Relaxed structures: P-6m2 WN(10-12) on P42/nmc ZrO2(001)

4 cells of WN(10-12) on 5 of ZrO2(001), with [14-5-3] along [120]; the film is strained by −0.1% and −0.4% in the plane and +0.4% along its normal. The learned potential PET-MAD placed the film on the substrate, for up to three pairs of terminations. DFT then relaxed up to 6 Å on each side of the interface, with the rest of the substrate held and the rest of the film rigid, and the same atoms of each slab alone.

The strained slab of P-6m2 WN(10-12) alone (40 N and 40 W atoms), relaxed in r2SCAN+rVV10:
80
Lattice="3.5958 7.1917 0 -7.1917 3.5958 0 0 0 25.6" pbc="T T F"
W -0.834 1.473 6.96
W -1.733 4.17 6.96
W -2.632 6.867 6.96
W -3.531 9.563 6.96
N 0.175 3.347 7.648
N -6.118 4.246 7.648
N -0.724 6.044 7.648
N -1.623 8.741 7.648
W -3.284 2.196 8.012
W -4.183 4.893 8.012
W 1.211 6.691 8.012
W -5.082 7.59 8.012
N -1.554 1.265 8.853
N -2.453 3.962 8.853
N -3.352 6.659 8.853
N -4.251 9.356 8.853
W 0.544 1.964 9.253
W -0.355 4.661 9.253
W -1.254 7.358 9.253
W -2.153 10.055 9.253
N 1.431 3.76 10.152
N -4.861 4.659 10.152
N 0.532 6.457 10.152
N -0.367 9.154 10.152
W -1.958 2.631 10.526
W -2.857 5.328 10.526
W 2.537 7.126 10.526
W -3.756 8.025 10.526
N -0.159 1.732 11.294
N -1.058 4.429 11.294
N -1.957 7.125 11.294
N -2.856 9.822 11.294
W -4.417 3.308 11.794
W 0.977 5.106 11.794
W -5.316 6.005 11.794
W 0.078 7.803 11.795
N -2.606 2.415 12.615
N -3.505 5.112 12.615
N 1.889 6.91 12.615
N -4.404 7.808 12.615
W -0.579 3.088 13.032
W -6.871 3.987 13.032
W -1.478 5.785 13.032
W -2.377 8.482 13.032
N -5.061 3.094 13.855
N 0.332 4.892 13.855
N -5.96 5.791 13.855
N -0.566 7.588 13.855
W -2.112 1.081 14.272
W -3.011 3.778 14.272
W 2.382 5.576 14.272
W -3.91 6.475 14.272
N -0.317 0.181 15.141
N -1.216 2.878 15.141
N -2.115 5.575 15.141
N -3.014 8.272 15.141
W 0.777 3.543 15.48
W -5.516 4.442 15.48
W -0.122 6.24 15.48
W -1.021 8.937 15.48
N -3.708 3.547 16.254
N 1.686 5.345 16.254
N -4.607 6.243 16.254
N 0.787 8.041 16.254
W -0.734 1.543 16.825
W -1.633 4.24 16.825
W -2.532 6.936 16.825
W -3.431 9.633 16.825
N 0.141 3.332 17.452
N -6.152 4.231 17.452
N -0.758 6.029 17.452
N -1.657 8.726 17.452
W -3.275 2.198 17.882
W -4.174 4.895 17.882
W 1.22 6.693 17.882
W -5.073 7.592 17.882
N -1.752 1.207 18.614
N -2.651 3.904 18.614
N 2.743 5.702 18.614
N -3.55 6.601 18.614
